Relaxed structures: Mo2Ga2C

The amount of O in Mo2Ga2C was varied, by putting it in place of one C atom in cells of 40 and 20 atoms. In each cell the atoms and the lattice relaxed.

Mo2Ga2C (P63/mmc), relaxed in GAM (VASP):
{"group": "P6_3/mmc", "cell": {"a": 2.982, "c": 18.523}, "sites": [["C", "2a", 0, 0, 0], ["Ga", "4f", "1/3", "2/3", 0.6822], ["Mo", "4f", "1/3", "2/3", 0.0645]]}

Mo2Ga2C (P63/mmc), relaxed in r2SCAN+SOC (our DFT code):
{"group": "P6_3/mmc", "cell": {"a": 3.042, "c": 17.995}, "sites": [["C", "2a", 0, 0, 0], ["Ga", "4f", "1/3", "2/3", 0.6818], ["Mo", "4f", "1/3", "2/3", 0.0655]]}

Mo2Ga2C (P63/mmc), relaxed in HSE06 (our DFT code):
{"group": "P6_3/mmc", "cell": {"a": 3.027, "c": 17.995}, "sites": [["C", "2a", 0, 0, 0], ["Ga", "4f", "1/3", "2/3", 0.6813], ["Mo", "4f", "1/3", "2/3", 0.0647]]}

O substituting for C in Mo2Ga2C (P63/mmc), 12.5% O, relaxed in r2SCAN (our DFT code):
{"group": "P-3m1", "cell": {"a": 5.999, "c": 18.29}, "sites": [["C", "1b", 0, 0, 0.5], ["C", "3e", 0, 0.5, 0], ["C", "3f", 0, 0.5, 0.5], ["Ga", "2d", "1/3", "2/3", 0.1862], ["Ga", "2d", "1/3", "2/3", 0.3195], ["Ga", "6i", 0.1663, 0.3326, 0.6812], ["Ga", "6i", 0.1703, 0.3407, 0.8161], ["Mo", "2d", "1/3", "2/3", 0.5663], ["Mo", "2d", "1/3", "2/3", 0.9362], ["Mo", "6i", 0.1666, 0.3333, 0.4338], ["Mo", "6i", 0.1715, 0.343, 0.0715], ["O", "1a", 0, 0, 0]]}

O substituting for C in Mo2Ga2C (P63/mmc), 12.5% O, relaxed in PBEsol (our DFT code):
{"group": "P-3m1", "cell": {"a": 5.956, "c": 18.256}, "sites": [["C", "1b", 0, 0, 0.5], ["C", "3e", 0, 0.5, 0], ["C", "3f", 0, 0.5, 0.5], ["Ga", "2d", "1/3", "2/3", 0.1852], ["Ga", "2d", "1/3", "2/3", 0.319], ["Ga", "6i", 0.1663, 0.3327, 0.6814], ["Ga", "6i", 0.1693, 0.3386, 0.8164], ["Mo", "2d", "1/3", "2/3", 0.5662], ["Mo", "2d", "1/3", "2/3", 0.9357], ["Mo", "6i", 0.1667, 0.3333, 0.4339], ["Mo", "6i", 0.1708, 0.3415, 0.0703], ["O", "1a", 0, 0, 0]]}

O substituting for C in Mo2Ga2C (P63/mmc), 12.5% O, relaxed in GAM (VASP):
{"group": "P-3m1", "cell": {"a": 5.919, "c": 18.721}, "sites": [["C", "1b", 0, 0, 0.5], ["C", "3e", 0, 0.5, 0], ["C", "3f", 0, 0.5, 0.5], ["Ga", "2d", "1/3", "2/3", 0.1867], ["Ga", "2d", "1/3", "2/3", 0.3197], ["Ga", "6i", 0.1664, 0.3327, 0.6812], ["Ga", "6i", 0.1688, 0.3376, 0.8159], ["Mo", "2d", "1/3", "2/3", 0.5647], ["Mo", "2d", "1/3", "2/3", 0.9363], ["Mo", "6i", 0.1666, 0.3333, 0.4353], ["Mo", "6i", 0.1728, 0.3456, 0.0699], ["O", "1a", 0, 0, 0]]}

O substituting for C in Mo2Ga2C (P63/mmc), 12.5% O, relaxed in HSE06 (our DFT code):
{"group": "P-3m1", "cell": {"a": 5.977, "c": 18.262}, "sites": [["C", "1b", 0, 0, 0.5], ["C", "3e", 0, 0.5, 0], ["C", "3f", 0, 0.5, 0.5], ["Ga", "2d", "1/3", "2/3", 0.186], ["Ga", "2d", "1/3", "2/3", 0.3203], ["Ga", "6i", 0.1665, 0.3329, 0.6805], ["Ga", "6i", 0.1705, 0.341, 0.8165], ["Mo", "2d", "1/3", "2/3", 0.5653], ["Mo", "2d", "1/3", "2/3", 0.938], ["Mo", "6i", 0.1666, 0.3333, 0.4348], ["Mo", "6i", 0.1701, 0.3402, 0.0711], ["O", "1a", 0, 0, 0]]}

O substituting for C in Mo2Ga2C (P63/mmc), 25% O, relaxed in r2SCAN (our DFT code) (doubtful: the cells may differ in a second way, such as a distortion that only some of them made, so their differences needn't come from the stated change):
20
Lattice="2.9767 -0.0003 0.0596 -1.4886 2.5783 0 0.7413 0.428 37.4189" pbc="T T T"
Mo 0.733 2.158 1.731
Ga 2.18 1.274 3.859
Ga 2.13 1.245 6.323
Mo 0.6 2.08 8.417
C 0.575 0.348 9.619
Mo 2.039 1.193 10.882
Ga 0.508 2.028 12.976
Ga 0.459 1.999 15.437
Mo 1.905 1.115 17.569
C 0.392 0.242 18.753
Mo 0.368 1.947 19.996
Ga 1.814 1.063 22.129
Ga 1.765 1.035 24.59
Mo 0.234 1.87 26.683
C 1.698 2.715 27.945
Mo 1.674 0.982 29.15
Ga 0.143 1.817 31.227
Ga 0.094 1.789 33.687
Mo 1.541 0.905 35.804
O 1.516 2.609 37.077

O substituting for C in Mo2Ga2C (P63/mmc), 25% O, relaxed in PBEsol (our DFT code) (doubtful: the cells may differ in a second way, such as a distortion that only some of them made, so their differences needn't come from the stated change):
20
Lattice="2.9515 -0.0003 0.0591 -1.476 2.5565 0 0.7291 0.421 37.3974" pbc="T T T"
Mo 0.726 2.139 1.724
Ga 2.16 1.263 3.845
Ga 2.111 1.234 6.308
Mo 0.593 2.062 8.406
C 0.569 0.344 9.606
Mo 2.02 1.182 10.867
Ga 0.502 2.009 12.964
Ga 0.453 1.981 15.424
Mo 1.887 1.105 17.558
C 0.387 0.239 18.741
Mo 0.362 1.929 19.982
Ga 1.795 1.052 22.118
Ga 1.746 1.024 24.577
Mo 0.228 1.851 26.674
C 1.679 2.689 27.934
Mo 1.655 0.971 29.137
Ga 0.137 1.799 31.22
Ga 0.088 1.771 33.677
Mo 1.522 0.894 35.797
O 1.497 2.584 37.06

O substituting for C in Mo2Ga2C (P63/mmc), 25% O, relaxed in r2SCAN+SOC (our DFT code) (doubtful: the cells may differ in a second way, such as a distortion that only some of them made, so their differences needn't come from the stated change):
20
Lattice="2.9767 -0.0003 0.0595 -1.4886 2.5783 0 0.7409 0.4278 37.4194" pbc="T T T"
Mo 0.733 2.158 1.731
Ga 2.179 1.274 3.859
Ga 2.13 1.245 6.322
Mo 0.599 2.08 8.418
C 0.575 0.347 9.62
Mo 2.039 1.193 10.883
Ga 0.508 2.028 12.977
Ga 0.459 1.999 15.437
Mo 1.905 1.115 17.569
C 0.392 0.242 18.753
Mo 0.368 1.947 19.997
Ga 1.814 1.063 22.129
Ga 1.765 1.034 24.589
Mo 0.234 1.869 26.683
C 1.698 2.715 27.945
Mo 1.673 0.982 29.15
Ga 0.143 1.817 31.228
Ga 0.094 1.789 33.687
Mo 1.541 0.905 35.804
O 1.515 2.609 37.077

O substituting for C in Mo2Ga2C (P63/mmc), 25% O, relaxed in HSE06 (our DFT code) (doubtful: the cells may differ in a second way, such as a distortion that only some of them made, so their differences needn't come from the stated change):
20
Lattice="2.9704 -0.0004 0.0594 -1.4856 2.573 0 0.7403 0.4274 37.3041" pbc="T T T"
Mo 0.732 2.153 1.709
Ga 2.174 1.271 3.855
Ga 2.125 1.242 6.334
Mo 0.598 2.076 8.424
C 0.574 0.347 9.6
Mo 2.035 1.19 10.836
Ga 0.507 2.024 12.931
Ga 0.458 1.995 15.407
Mo 1.901 1.113 17.539
C 0.392 0.242 18.696
Mo 0.368 1.943 19.913
Ga 1.811 1.061 22.046
Ga 1.761 1.032 24.521
Mo 0.234 1.866 26.616
C 1.695 2.709 27.852
Mo 1.671 0.98 29.031
Ga 0.144 1.814 31.102
Ga 0.095 1.786 33.577
Mo 1.538 0.904 35.698
O 1.513 2.605 36.957
